Relaxed structures from a DFT study of Ni substituting for Co at the Σ11 (113)[1-10] symmetric tilt grain boundary in fluorite CoSi2

They can include metastable forms and reference structures, such as a clean host or a free molecule. Learned potentials proposed many of the starting structures, and made any amorphous part.

A periodic cell (Co59NiSi120), relaxed in r2SCAN with the first 26 atoms held:
180
Lattice="9.3966 6.233 0 -5.638 6.233 0 0 0 24.167" pbc="T T T"
Si -1.751 3.025 0.036
Si 1.753 2.995 0.038
Si 3.632 9.229 0.038
Si 0.128 9.258 0.036
Si -3.774 4.719 1.103
Si 3.744 4.719 1.103
Si 0.012 4.784 1.135
Si 1.891 11.017 1.135
Si -1.89 6.442 1.382
Si 5.627 6.442 1.382
Si 0.009 0.153 1.489
Si 1.889 6.386 1.489
Si 1.903 6.186 22.574
Si 3.783 12.419 22.574
Si -1.891 6.326 22.694
Si 5.626 6.326 22.694
Co -0.003 2.228 22.853
Co 1.876 8.461 22.853
Si -3.765 4.527 23.04
Si 3.752 4.527 23.04
Si -0.001 4.692 23.037
Si 1.878 10.925 23.037
Co -3.831 6.83 24.094
Co 3.687 6.83 24.094
Co 0.06 6.886 24.142
Co 7.578 6.886 24.142
Co -1.873 4.11 2.031
Co 5.644 4.11 2.03
Co 1.87 4.046 2.054
Co 3.749 10.279 2.054
Si 1.882 1.767 2.288
Si -0.001 8.033 2.285
Si 3.761 8 2.288
Si 7.516 8.033 2.285
Si -0.013 3.493 3.29
Si 3.768 3.491 3.274
Si 1.867 9.724 3.288
Si 5.648 9.724 3.274
Co -0.003 1.215 3.482
Co -1.874 7.444 3.451
Co 1.876 7.447 3.481
Co 5.643 7.444 3.452
Si 1.877 5.194 4.047
Si 3.757 11.427 4.046
Si -1.877 5.201 4.053
Si 5.639 5.201 4.052
Si -3.752 6.883 4.721
Si -0.006 6.894 4.744
Si 3.764 6.882 4.721
Si 7.511 6.894 4.745
Co -3.756 4.631 5.248
Co 3.76 4.632 5.249
Co -0.002 4.639 5.261
Co 1.876 10.87 5.256
Si -1.873 8.557 5.545
Si 5.643 8.558 5.546
Si -0.005 2.332 5.553
Si 1.875 8.563 5.551
Si -1.883 4.067 6.441
Si 1.88 4.059 6.429
Si 5.634 4.064 6.438
Si 3.76 10.29 6.423
Co 1.881 1.751 6.723
Co 3.758 7.981 6.725
Co -0.001 7.999 6.763
Co 7.515 8.002 6.766
Si -3.762 5.74 7.241
Si 3.75 5.738 7.244
Si 7.526 5.746 7.238
Si 0.008 5.743 7.252
Si 0.006 1.199 7.946
Si 1.884 7.426 7.95
Si -1.885 7.429 7.954
Si 5.631 7.431 7.956
Co -1.882 5.193 8.507
Co 1.88 5.178 8.506
Co 5.634 5.191 8.5
Co 3.764 11.412 8.492
Si -1.886 2.906 8.738
Si 1.888 2.863 8.673
Si -0.008 9.128 8.737
Si 3.768 9.095 8.672
Si 1.816 10.834 9.618
Si -3.683 4.606 9.693
Si -0.07 4.627 9.68
Si 3.836 4.6 9.691
Co 0.028 2.342 9.998
Co -1.901 8.522 10.011
Co 5.612 8.526 10.019
Co 1.909 8.57 9.996
Si -0.002 0.075 10.456
Si 1.857 6.292 10.488
Si -1.87 6.157 10.61
Si 5.646 6.167 10.58
Co 1.887 4.017 10.77
Co 3.743 10.273 10.763
Si 1.884 1.564 10.954
Si 3.757 7.784 10.951
Si 0.007 7.952 10.959
Si 7.525 7.969 10.958
Ni 7.59 5.642 12.025
Co 0.072 5.654 12.011
Si 3.646 3.223 12.121
Si 0.136 3.264 12.125
Co -3.84 5.612 12.062
Co 3.719 5.591 12.059
Si 2.047 9.439 12.129
Si 5.476 9.475 12.12
Si 1.871 1.477 13.218
Si 3.742 7.691 13.217
Si 0.014 7.757 13.19
Si 7.536 7.775 13.187
Si -1.873 6.04 13.466
Si 5.634 6.046 13.499
Si 1.872 6.088 13.571
Si 3.761 12.347 13.606
Co 0.01 2.208 14.14
Co -1.884 8.37 14.119
Co 1.889 8.429 14.146
Co 5.631 8.373 14.108
Si -3.756 4.448 14.377
Si 3.756 4.442 14.379
Si -0.006 4.485 14.378
Si 1.873 10.694 14.412
Si -1.891 2.761 15.363
Si 1.892 2.755 15.38
Si -0.011 8.984 15.367
Si 3.774 8.984 15.38
Co -1.886 5.04 15.539
Co 5.63 5.034 15.547
Co 1.88 5.032 15.569
Co 3.76 11.263 15.572
Si 0.003 1.056 16.137
Si -1.88 7.28 16.143
Si 1.879 7.284 16.14
Si 5.634 7.28 16.139
Si -3.754 5.589 16.835
Si -0.007 5.599 16.81
Si 3.762 5.588 16.835
Si 7.51 5.601 16.817
Co 1.882 1.611 17.35
Co -0.001 7.849 17.342
Co 3.761 7.843 17.349
Co 7.515 7.851 17.335
Si -1.886 3.925 17.634
Si 1.884 3.917 17.642
Si 5.631 3.921 17.638
Si 3.763 10.149 17.644
Si -0.001 2.19 18.517
Si -1.877 8.416 18.531
Si 1.88 8.422 18.519
Si 5.641 8.416 18.529
Co -0.001 4.5 18.811
Co 1.878 10.733 18.814
Co -3.758 4.482 18.852
Co 3.76 4.482 18.854
Si -3.766 6.739 19.341
Si 0.007 6.743 19.336
Si 3.751 6.739 19.34
Si 7.524 6.744 19.334
Si -1.873 5.053 20.042
Si 1.874 5.054 20.038
Si 5.644 5.054 20.043
Si 3.754 11.287 20.038
Co -0.001 1.069 20.592
Co -1.877 7.29 20.593
Co 1.878 7.302 20.594
Co 5.641 7.29 20.592
Si 3.764 3.347 20.827
Si -0.008 3.386 20.761
Si 1.872 9.618 20.762
Si 5.644 9.581 20.827
Si 1.951 1.624 21.766
Si -0.08 7.879 21.785
Si 3.83 7.857 21.766
Si 7.438 7.878 21.785
Co 1.85 3.908 22.081
Co -1.854 3.96 22.097
Co 5.663 3.96 22.097
Co 3.729 10.142 22.082

A periodic cell (Co59NiSi120), relaxed in r2SCAN with the first 26 atoms held:
180
Lattice="9.3966 6.233 0 -5.638 6.233 0 0 0 24.167" pbc="T T T"
Si -1.751 3.025 0.036
Si 1.753 2.995 0.038
Si 3.632 9.229 0.038
Si 0.128 9.258 0.036
Si -3.774 4.719 1.103
Si 3.744 4.719 1.103
Si 0.012 4.784 1.135
Si 1.891 11.017 1.135
Si -1.89 6.442 1.382
Si 5.627 6.442 1.382
Si 0.009 0.153 1.489
Si 1.889 6.386 1.489
Si 1.903 6.186 22.574
Si 3.783 12.419 22.574
Si -1.891 6.326 22.694
Si 5.626 6.326 22.694
Co -0.003 2.228 22.853
Co 1.876 8.461 22.853
Si -3.765 4.527 23.04
Si 3.752 4.527 23.04
Si -0.001 4.692 23.037
Si 1.878 10.925 23.037
Co -3.831 6.83 24.094
Co 3.687 6.83 24.094
Co 0.06 6.886 24.142
Co 7.578 6.886 24.142
Co -1.873 4.11 2.031
Co 5.644 4.11 2.032
Co 1.87 4.045 2.055
Co 3.749 10.278 2.054
Si 1.883 1.767 2.29
Si -0.001 8.033 2.286
Si 3.761 8 2.289
Si 7.516 8.032 2.286
Si -0.013 3.491 3.291
Si 3.768 3.491 3.276
Si 1.867 9.724 3.289
Si 5.647 9.723 3.275
Co -0.003 1.213 3.482
Co -1.874 7.442 3.454
Co 1.876 7.446 3.483
Co 5.642 7.442 3.454
Si 1.877 5.191 4.05
Si 3.757 11.425 4.047
Si -1.878 5.199 4.055
Si 5.639 5.199 4.054
Si -3.754 6.88 4.722
Si -0.007 6.89 4.745
Si 3.764 6.88 4.724
Si 7.511 6.891 4.744
Co -3.758 4.629 5.251
Co -0.004 4.634 5.263
Co 3.759 4.629 5.253
Co 1.877 10.867 5.262
Si -1.875 8.554 5.548
Si 5.643 8.554 5.548
Si -0.007 2.328 5.554
Si 1.874 8.561 5.551
Si -1.884 4.058 6.443
Si 1.878 4.056 6.433
Si 5.636 4.06 6.438
Si 3.76 10.29 6.426
Co 1.877 1.746 6.726
Co 3.758 7.977 6.733
Co -0.003 7.994 6.768
Co 7.514 7.992 6.766
Si -3.766 5.734 7.248
Si 7.526 5.738 7.25
Si 0 5.733 7.253
Si 3.758 5.729 7.25
Si 1.884 7.415 7.926
Si 0.005 1.189 7.951
Si -1.893 7.418 7.953
Si 5.636 7.412 7.955
Co -1.885 5.183 8.511
Co 1.88 5.186 8.511
Co 5.641 5.172 8.516
Co 3.76 11.406 8.509
Si -1.887 2.891 8.741
Si 1.884 2.859 8.675
Si -0.033 9.126 8.731
Si 3.794 9.098 8.667
Si -3.684 4.594 9.703
Si -0.073 4.614 9.677
Si 3.833 4.596 9.7
Si 1.82 10.899 9.685
Co 0.026 2.332 9.997
Co -1.903 8.511 10.012
Co 5.608 8.508 10.011
Ni 1.893 8.569 9.989
Si -0.016 0.054 10.495
Si 1.863 6.273 10.5
Si -1.877 6.138 10.616
Si 5.645 6.146 10.617
Co 1.879 4.005 10.766
Co 3.744 10.227 10.764
Si 1.878 1.55 10.954
Si 3.764 7.772 10.959
Si -0.011 7.92 10.961
Si 7.523 7.945 10.955
Co 7.583 5.648 12.008
Co 0.077 5.658 12.014
Si 0.127 3.25 12.121
Si 3.62 3.223 12.12
Co -3.821 5.589 12.061
Co 3.69 5.594 12.062
Si 5.517 9.456 12.116
Si 1.999 9.509 12.151
Si 1.867 1.464 13.219
Si 3.745 7.699 13.221
Si 0.021 7.765 13.192
Si 7.531 7.761 13.186
Si -1.869 6.039 13.469
Si 5.647 6.04 13.473
Si 1.869 6.097 13.585
Si 3.748 12.33 13.577
Co 0.009 2.203 14.137
Co -1.883 8.374 14.112
Co 1.892 8.437 14.143
Co 5.63 8.373 14.113
Si -3.758 4.449 14.371
Si 3.758 4.449 14.375
Si -0.002 4.481 14.376
Si 1.878 10.717 14.395
Si -1.89 2.758 15.36
Si 1.892 2.756 15.376
Si -0.01 8.992 15.364
Si 3.774 8.992 15.379
Co -1.883 5.038 15.537
Co 5.631 5.04 15.542
Co 1.882 5.033 15.572
Co 3.764 11.27 15.572
Si 0.003 1.057 16.134
Si -1.88 7.282 16.137
Si 1.882 7.288 16.138
Si 5.636 7.283 16.139
Si -3.751 5.589 16.832
Si -0.006 5.6 16.809
Si 3.764 5.59 16.834
Si 7.512 5.602 16.812
Co 1.883 1.612 17.348
Co 3.761 7.846 17.349
Co -0.001 7.851 17.337
Co 7.516 7.852 17.336
Si -1.885 3.926 17.632
Si 1.885 3.917 17.642
Si 5.632 3.925 17.635
Si 3.764 10.152 17.642
Si 0 2.191 18.516
Si -1.876 8.418 18.529
Si 1.879 8.424 18.517
Si 5.642 8.418 18.529
Co 0 4.501 18.811
Co 1.879 10.734 18.811
Co -3.756 4.483 18.852
Co 3.76 4.483 18.853
Si -3.766 6.74 19.339
Si 0.007 6.744 19.334
Si 3.751 6.74 19.339
Si 7.525 6.745 19.333
Si -1.872 5.054 20.042
Si 1.874 5.054 20.038
Si 5.645 5.054 20.042
Si 3.754 11.287 20.037
Co 0 1.07 20.592
Co -1.876 7.29 20.592
Co 1.879 7.303 20.593
Co 5.641 7.291 20.592
Si 3.764 3.348 20.826
Si -0.007 3.387 20.76
Si 1.872 9.62 20.761
Si 5.644 9.581 20.826
Si 1.951 1.624 21.766
Si -0.08 7.879 21.784
Si 3.831 7.857 21.766
Si 7.438 7.879 21.785
Co 1.85 3.909 22.081
Co -1.854 3.96 22.096
Co 5.663 3.96 22.096
Co 3.729 10.142 22.081

A periodic cell (Co59NiSi120), relaxed in r2SCAN with the first 26 atoms held:
180
Lattice="9.3966 6.233 0 -5.638 6.233 0 0 0 24.167" pbc="T T T"
Si -1.751 3.025 0.036
Si 1.753 2.995 0.038
Si 3.632 9.229 0.038
Si 0.128 9.258 0.036
Si -3.774 4.719 1.103
Si 3.744 4.719 1.103
Si 0.012 4.784 1.135
Si 1.891 11.017 1.135
Si -1.89 6.442 1.382
Si 5.627 6.442 1.382
Si 0.009 0.153 1.489
Si 1.889 6.386 1.489
Si 1.903 6.186 22.574
Si 3.783 12.419 22.574
Si -1.891 6.326 22.694
Si 5.626 6.326 22.694
Co -0.003 2.228 22.853
Co 1.876 8.461 22.853
Si -3.765 4.527 23.04
Si 3.752 4.527 23.04
Si -0.001 4.692 23.037
Si 1.878 10.925 23.037
Co -3.831 6.83 24.094
Co 3.687 6.83 24.094
Co 0.06 6.886 24.142
Co 7.578 6.886 24.142
Co -1.873 4.11 2.032
Co 5.644 4.11 2.032
Co 1.87 4.045 2.055
Co 3.749 10.278 2.054
Si 1.882 1.767 2.29
Si -0.001 8.032 2.285
Si 3.762 7.999 2.289
Si 7.515 8.032 2.286
Si -0.012 3.491 3.291
Si 3.768 3.49 3.277
Si 1.867 9.724 3.291
Si 5.647 9.721 3.274
Co -0.004 1.213 3.482
Co -1.873 7.441 3.452
Co 1.877 7.447 3.482
Co 5.642 7.44 3.453
Si 3.756 11.424 4.049
Si -1.878 5.198 4.056
Si 1.878 5.192 4.05
Si 5.639 5.197 4.057
Si -3.753 6.877 4.719
Si -0.005 6.891 4.745
Si 3.763 6.878 4.724
Si 7.51 6.89 4.745
Co -3.759 4.625 5.251
Co -0.001 4.635 5.265
Co 3.758 4.627 5.256
Co 1.877 10.867 5.263
Si -1.872 8.552 5.547
Si 5.64 8.552 5.548
Si -0.006 2.328 5.553
Si 1.875 8.56 5.555
Si -1.883 4.062 6.443
Si 1.879 4.052 6.436
Si 5.636 4.059 6.444
Si 3.758 10.286 6.432
Co 1.879 1.741 6.719
Co 3.757 7.973 6.73
Co 0.001 7.992 6.769
Co 7.516 7.998 6.765
Si -3.769 5.734 7.245
Si 0.007 5.735 7.258
Si 3.752 5.73 7.254
Si 7.526 5.74 7.251
Si 0.004 1.19 7.948
Si -1.886 7.422 7.95
Si 1.884 7.421 7.958
Si 5.632 7.424 7.957
Co -1.891 5.19 8.507
Co 1.879 5.163 8.526
Co 5.642 5.188 8.506
Co 3.759 11.41 8.509
Si 1.888 2.845 8.669
Si -1.889 2.898 8.74
Si -0.001 9.129 8.741
Si 3.766 9.093 8.676
Si -3.682 4.599 9.7
Si -0.075 4.623 9.669
Si 3.838 4.598 9.686
Si 1.809 10.856 9.682
Co 0.025 2.339 9.991
Co -1.896 8.513 10.004
Co 5.61 8.517 10.014
Co 1.911 8.575 10.002
Si -0.025 0.061 10.492
Si 1.86 6.302 10.483
Si -1.866 6.149 10.611
Si 5.645 6.15 10.609
Ni 1.881 4.016 10.82
Co 3.762 10.252 10.771
Si 1.881 1.548 10.945
Si 3.759 7.784 10.957
Si 0.011 7.941 10.955
Si 7.52 7.944 10.953
Co 0.061 5.653 12.021
Co 7.588 5.662 12.015
Si 0.041 3.242 12.12
Si 3.715 3.207 12.118
Co -3.82 5.607 12.054
Co 3.706 5.582 12.068
Si 2.008 9.491 12.124
Si 5.51 9.461 12.12
Si 1.865 1.494 13.207
Si 3.747 7.699 13.22
Si 0.014 7.761 13.192
Si 7.529 7.764 13.19
Si -1.878 6.047 13.472
Si 5.649 6.042 13.473
Si 1.872 6.097 13.579
Si 3.754 12.337 13.572
Co 0.005 2.207 14.142
Co -1.885 8.374 14.121
Co 1.888 8.437 14.137
Co 5.631 8.377 14.116
Si -3.758 4.454 14.369
Si -0.003 4.488 14.37
Si 3.756 4.451 14.37
Si 1.877 10.718 14.375
Si -1.892 2.76 15.364
Si 1.89 2.758 15.376
Si -0.008 8.992 15.364
Si 3.77 8.992 15.375
Co -1.885 5.041 15.537
Co 5.633 5.039 15.539
Co 1.881 5.036 15.569
Co 3.763 11.271 15.565
Si 0.001 1.058 16.134
Si -1.881 7.283 16.142
Si 1.881 7.29 16.134
Si 5.636 7.283 16.139
Si -3.753 5.59 16.831
Si -0.006 5.601 16.808
Si 3.764 5.59 16.831
Si 7.512 5.601 16.807
Co 1.881 1.613 17.347
Co 3.76 7.846 17.346
Co -0.001 7.852 17.338
Co 7.515 7.852 17.337
Si -1.885 3.927 17.633
Si 1.884 3.919 17.64
Si 5.632 3.926 17.633
Si 3.764 10.153 17.638
Si -0.001 2.192 18.516
Si -1.876 8.418 18.528
Si 1.879 8.425 18.517
Si 5.64 8.418 18.528
Co -0.001 4.502 18.811
Co 1.879 10.735 18.81
Co -3.757 4.484 18.851
Co 3.76 4.484 18.851
Si -3.766 6.74 19.338
Si 0.007 6.745 19.334
Si 3.751 6.741 19.338
Si 7.524 6.745 19.334
Si -1.873 5.054 20.041
Si 1.874 5.055 20.037
Si 5.645 5.054 20.041
Si 3.754 11.287 20.037
Co 0 1.07 20.592
Co -1.877 7.291 20.591
Co 1.879 7.303 20.592
Co 5.641 7.291 20.591
Si 3.764 3.349 20.826
Si -0.007 3.387 20.76
Si 1.872 9.621 20.76
Si 5.644 9.582 20.825
Si 1.951 1.624 21.766
Si -0.08 7.879 21.784
Si 3.83 7.858 21.766
Si 7.437 7.879 21.784
Co 1.85 3.909 22.081
Co -1.854 3.96 22.096
Co 5.663 3.96 22.096
Co 3.729 10.142 22.081

A periodic cell (Co59NiSi120), relaxed in r2SCAN with the first 26 atoms held:
180
Lattice="9.3966 6.233 0 -5.638 6.233 0 0 0 24.167" pbc="T T T"
Si -1.751 3.025 0.036
Si 1.753 2.995 0.038
Si 3.632 9.229 0.038
Si 0.128 9.258 0.036
Si -3.774 4.719 1.103
Si 3.744 4.719 1.103
Si 0.012 4.784 1.135
Si 1.891 11.017 1.135
Si -1.89 6.442 1.382
Si 5.627 6.442 1.382
Si 0.009 0.153 1.489
Si 1.889 6.386 1.489
Si 1.903 6.186 22.574
Si 3.783 12.419 22.574
Si -1.891 6.326 22.694
Si 5.626 6.326 22.694
Co -0.003 2.228 22.853
Co 1.876 8.461 22.853
Si -3.765 4.527 23.04
Si 3.752 4.527 23.04
Si -0.001 4.692 23.037
Si 1.878 10.925 23.037
Co -3.831 6.83 24.094
Co 3.687 6.83 24.094
Co 0.06 6.886 24.142
Co 7.578 6.886 24.142
Co -1.872 4.106 2.032
Co 5.643 4.106 2.032
Co 1.87 4.042 2.055
Co 3.749 10.276 2.055
Si 1.882 1.763 2.295
Si -0.002 8.028 2.287
Si 3.761 7.996 2.287
Si 7.517 8.027 2.288
Si -0.011 3.479 3.29
Si 3.768 3.479 3.276
Si 1.867 9.714 3.289
Si 5.647 9.713 3.273
Co -0.002 1.201 3.485
Co -1.875 7.43 3.454
Co 1.877 7.437 3.478
Co 5.641 7.43 3.45
Si -1.877 5.185 4.061
Si 1.879 5.178 4.055
Si 5.637 5.184 4.059
Si 3.757 11.412 4.057
Si -3.752 6.864 4.729
Si -0.002 6.87 4.738
Si 3.762 6.859 4.717
Si 7.509 6.868 4.735
Co -3.754 4.608 5.257
Co 0.001 4.615 5.266
Co 3.759 4.61 5.258
Co 1.871 10.848 5.267
Si 5.638 8.534 5.544
Si -0.005 2.308 5.559
Si -1.872 8.536 5.55
Si 1.879 8.54 5.553
Si -1.876 4.029 6.445
Si 1.881 4.026 6.448
Si 3.757 10.259 6.426
Si 5.629 4.034 6.454
Co 1.883 1.722 6.738
Co 3.759 7.945 6.721
Co 0.008 7.964 6.753
Co 7.504 7.958 6.752
Si -3.751 5.703 7.261
Si 0.015 5.705 7.268
Si 3.748 5.7 7.265
Si 7.507 5.705 7.268
Si 0 1.149 7.925
Si -1.875 7.381 7.931
Si 1.884 7.39 7.962
Si 5.626 7.386 7.958
Co -1.853 5.138 8.524
Co 1.883 5.132 8.533
Co 5.606 5.144 8.539
Co 3.758 11.366 8.496
Si -1.895 2.857 8.729
Si 1.892 2.852 8.723
Si 0.002 9.088 8.736
Si 3.762 9.055 8.668
Si 3.753 4.522 9.741
Si -3.677 4.567 9.681
Si 0.007 4.556 9.729
Si 1.802 10.814 9.671
Co -0.008 2.266 9.952
Co -1.863 8.438 9.972
Co 1.921 8.535 9.993
Co 5.592 8.492 10.006
Si 1.883 6.168 10.528
Si 9.376 6.253 10.483
Si -1.855 6.11 10.606
Si 5.628 6.114 10.619
Co 3.759 10.228 10.761
Si 1.88 1.555 10.872
Si 0.04 7.857 10.924
Si 7.493 7.869 10.918
Si 3.746 7.755 10.96
Si 0.024 3.247 11.994
Si 3.737 3.213 11.998
Co -3.82 5.603 12.02
Co 0.056 5.654 12.043
Co 7.586 5.663 12.032
Co 3.709 5.58 12.056
Si 1.999 9.49 12.104
Si 5.521 9.462 12.101
Si 1.866 1.486 13.135
Si 3.76 7.725 13.223
Si -0.016 7.831 13.168
Si 7.555 7.828 13.162
Ni 1.88 3.955 13.284
Si -1.89 6.081 13.467
Si 5.668 6.073 13.485
Si 1.858 6.222 13.619
Si 3.758 12.371 13.56
Co 0.038 2.273 14.105
Co -1.918 8.446 14.091
Co 5.649 8.404 14.109
Co 1.878 8.472 14.128
Si -3.764 4.482 14.35
Si -0.083 4.544 14.422
Si 3.843 4.519 14.419
Si 1.887 10.75 14.362
Si 1.887 2.746 15.431
Si -1.884 2.797 15.355
Si -0.01 9.029 15.362
Si 3.773 9.027 15.368
Co -1.92 5.087 15.551
Co 1.879 5.059 15.58
Co 5.669 5.077 15.568
Co 3.766 11.31 15.555
Si 0.006 1.094 16.116
Si -1.89 7.319 16.126
Si 1.882 7.315 16.139
Si 5.642 7.316 16.14
Si -3.769 5.617 16.847
Si -0.012 5.627 16.818
Si 3.769 5.617 16.842
Si 7.532 5.632 16.822
Co -0.007 7.876 17.324
Co 3.759 7.871 17.338
Co 7.527 7.886 17.325
Co 1.879 1.626 17.368
Si 5.639 3.948 17.643
Si -1.892 3.956 17.635
Si 3.765 10.176 17.636
Si 1.882 3.942 17.654
Si -0.001 2.209 18.523
Si -1.875 8.433 18.532
Si 1.876 8.442 18.515
Si 5.644 8.434 18.524
Co -0.004 4.52 18.812
Co 1.884 10.753 18.814
Co -3.761 4.499 18.857
Co 3.76 4.5 18.854
Si 0.005 6.764 19.328
Si 3.753 6.759 19.332
Si 7.526 6.765 19.324
Si -3.768 6.751 19.351
Si -1.873 5.065 20.046
Si 1.873 5.067 20.041
Si 5.647 5.066 20.043
Si 3.753 11.298 20.045
Co -0.003 1.08 20.595
Co -1.876 7.301 20.594
Co 1.879 7.313 20.588
Co 5.642 7.3 20.588
Si -0.009 3.397 20.76
Si 3.765 3.358 20.825
Si 1.873 9.63 20.76
Si 5.643 9.589 20.825
Si 1.953 1.628 21.771
Si -0.079 7.883 21.785
Si 3.831 7.86 21.765
Si 7.436 7.883 21.787
Co 1.849 3.912 22.08
Co -1.855 3.963 22.097
Co 5.664 3.964 22.095
Co 3.729 10.143 22.083

A periodic cell (Co59NiSi120), relaxed in r2SCAN with the first 26 atoms held:
180
Lattice="9.3966 6.233 0 -5.638 6.233 0 0 0 24.167" pbc="T T T"
Si -1.751 3.025 0.036
Si 1.753 2.995 0.038
Si 3.632 9.229 0.038
Si 0.128 9.258 0.036
Si -3.774 4.719 1.103
Si 3.744 4.719 1.103
Si 0.012 4.784 1.135
Si 1.891 11.017 1.135
Si -1.89 6.442 1.382
Si 5.627 6.442 1.382
Si 0.009 0.153 1.489
Si 1.889 6.386 1.489
Si 1.903 6.186 22.574
Si 3.783 12.419 22.574
Si -1.891 6.326 22.694
Si 5.626 6.326 22.694
Co -0.003 2.228 22.853
Co 1.876 8.461 22.853
Si -3.765 4.527 23.04
Si 3.752 4.527 23.04
Si -0.001 4.692 23.037
Si 1.878 10.925 23.037
Co -3.831 6.83 24.094
Co 3.687 6.83 24.094
Co 0.06 6.886 24.142
Co 7.578 6.886 24.142
Co -1.872 4.11 2.033
Co 5.644 4.11 2.033
Co 1.87 4.045 2.055
Co 3.749 10.279 2.055
Si 1.883 1.766 2.288
Si -0.001 8.033 2.286
Si 3.762 8.001 2.289
Si 7.516 8.033 2.286
Si -0.012 3.493 3.293
Si 3.768 3.491 3.277
Si 1.867 9.727 3.291
Si 5.647 9.724 3.276
Co -0.002 1.215 3.482
Co -1.875 7.442 3.454
Co 1.876 7.447 3.483
Co 5.643 7.442 3.452
Si 1.878 5.194 4.045
Si 3.757 11.426 4.05
Si -1.875 5.198 4.058
Si 5.637 5.199 4.056
Si -3.754 6.878 4.723
Si -0.006 6.892 4.741
Si 3.766 6.881 4.719
Si 7.512 6.892 4.744
Co -3.758 4.628 5.254
Co 0.002 4.635 5.27
Co 3.756 4.628 5.259
Co 1.876 10.871 5.264
Si -1.872 8.551 5.546
Si 5.643 8.554 5.547
Si -0.007 2.324 5.553
Si 1.875 8.566 5.55
Si 1.88 4.037 6.419
Si -1.885 4.058 6.443
Si 5.638 4.058 6.443
Si 3.758 10.288 6.431
Co 1.88 1.743 6.728
Co 3.758 7.977 6.726
Co 0 7.994 6.767
Co 7.516 7.994 6.766
Si -0.014 5.746 7.245
Si 3.775 5.743 7.238
Si -3.763 5.731 7.252
Si 7.521 5.736 7.258
Si 1.886 7.449 7.943
Si 0.001 1.184 7.951
Si -1.886 7.422 7.957
Si 5.635 7.426 7.958
Co -1.871 5.187 8.512
Ni 1.882 5.187 8.499
Co 5.625 5.186 8.514
Co 3.758 11.406 8.509
Si 1.885 2.829 8.681
Si -1.885 2.893 8.74
Si -0.007 9.128 8.742
Si 3.771 9.093 8.677
Si -3.682 4.6 9.694
Si -0.103 4.612 9.726
Si 1.809 10.845 9.677
Si 3.873 4.588 9.751
Co 0.031 2.335 9.996
Co -1.907 8.514 10.014
Co 1.908 8.55 9.994
Co 5.618 8.518 10.012
Si -0.023 0.054 10.491
Si 1.859 6.296 10.545
Si -1.879 6.154 10.619
Si 5.661 6.157 10.617
Co 1.882 4.029 10.734
Co 3.76 10.24 10.77
Si 1.875 1.552 10.961
Si 3.767 7.789 10.955
Si 0.002 7.946 10.958
Si 7.528 7.948 10.958
Co 0.064 5.644 12.012
Co 7.59 5.649 12.009
Si 0.125 3.247 12.12
Si 3.627 3.219 12.12
Co -3.823 5.593 12.057
Co 3.7 5.589 12.055
Si 2.004 9.483 12.12
Si 5.516 9.456 12.12
Si 1.864 1.463 13.221
Si 3.747 7.697 13.219
Si 0.012 7.763 13.188
Si 7.533 7.76 13.189
Si -1.873 6.038 13.469
Si 5.65 6.037 13.467
Si 1.869 6.098 13.576
Si 3.748 12.329 13.575
Co 0.009 2.204 14.139
Co -1.888 8.372 14.115
Co 1.888 8.434 14.137
Co 5.632 8.369 14.115
Si -3.759 4.446 14.371
Si 3.758 4.448 14.371
Si -0.003 4.482 14.374
Si 1.877 10.712 14.374
Si -1.89 2.757 15.361
Si 1.891 2.757 15.376
Si -0.01 8.99 15.36
Si 3.77 8.989 15.375
Co -1.885 5.038 15.537
Co 5.633 5.037 15.537
Co 1.882 5.035 15.567
Co 3.761 11.267 15.567
Si 0.001 1.055 16.134
Si -1.882 7.281 16.139
Si 1.881 7.289 16.134
Si 5.636 7.28 16.14
Si -3.753 5.588 16.831
Si -0.006 5.6 16.808
Si 3.764 5.588 16.831
Si 7.511 5.599 16.807
Co 1.881 1.611 17.347
Co 3.761 7.844 17.347
Co -0.002 7.851 17.336
Co 7.516 7.85 17.337
Si -1.885 3.925 17.632
Si 1.884 3.918 17.639
Si 5.632 3.925 17.632
Si 3.763 10.151 17.639
Si -0.001 2.19 18.516
Si -1.877 8.417 18.528
Si 1.878 8.423 18.515
Si 5.641 8.417 18.528
Co -0.001 4.501 18.81
Co 1.879 10.734 18.81
Co -3.757 4.482 18.851
Co 3.76 4.483 18.851
Si -3.766 6.739 19.338
Si 0.007 6.744 19.333
Si 3.751 6.739 19.338
Si 7.524 6.744 19.333
Si -1.873 5.053 20.041
Si 1.874 5.054 20.036
Si 5.644 5.054 20.04
Si 3.754 11.287 20.036
Co 0 1.07 20.592
Co -1.877 7.29 20.591
Co 1.879 7.303 20.592
Co 5.641 7.29 20.591
Si 3.764 3.348 20.825
Si -0.007 3.387 20.76
Si 1.872 9.62 20.76
Si 5.644 9.581 20.825
Si 1.951 1.624 21.765
Si -0.079 7.879 21.783
Si 3.83 7.857 21.765
Si 7.438 7.879 21.784
Co 1.85 3.909 22.081
Co -1.854 3.96 22.096
Co 5.663 3.96 22.096
Co 3.729 10.142 22.081
